Relaxed structures: P63/mmc Mg(0001) on P63/mmc Ta3AlC2(0001)

1 cell of Mg(0001) on 1 of Ta3AlC2(0001), with [1-210] along [11-20]; the film is strained by −1.9% and −1.9% in the plane and +1.0% along its normal. The learned potential PET-MAD placed the film on the substrate, for up to three pairs of terminations. DFT then relaxed up to 6 Å on each side of the interface, with the rest of the substrate held and the rest of the film rigid, and the same atoms of each slab alone.

The interface (Al2C4Mg5Ta6), relaxed in r2SCAN+rVV10:
17
Lattice="3.0813 0 0 -1.5407 2.6685 0 0 0 43.2" pbc="T T F"
Al 1.541 2.662 6.738
Ta -0.003 1.78 8.934
C 1.539 0.889 10.178
Ta 0 0 11.489
C 0 1.779 12.797
Ta 1.541 0.89 14.065
Al 0 0 16.278
Ta 1.541 0.89 18.491
C -0.017 1.789 19.747
Ta 3.061 0.011 21.066
C 1.519 0.902 22.38
Ta -0.035 1.799 23.604
Mg 3.059 0.012 26.054
Mg -0.012 1.784 28.636
Mg -1.539 2.665 31.205
Mg 0.004 1.776 33.824
Mg -1.539 2.665 36.464

The strained slab of P63/mmc Mg(0001) alone (Mg5), relaxed in r2SCAN+rVV10:
5
Lattice="3.0813 0 0 -1.5407 2.6685 0 0 0 24" pbc="T T F"
Mg 1.535 2.662 6.747
Mg -0.006 1.776 9.387
Mg 1.539 2.663 11.994
Mg 0.001 1.774 14.613
Mg 1.539 2.663 17.253
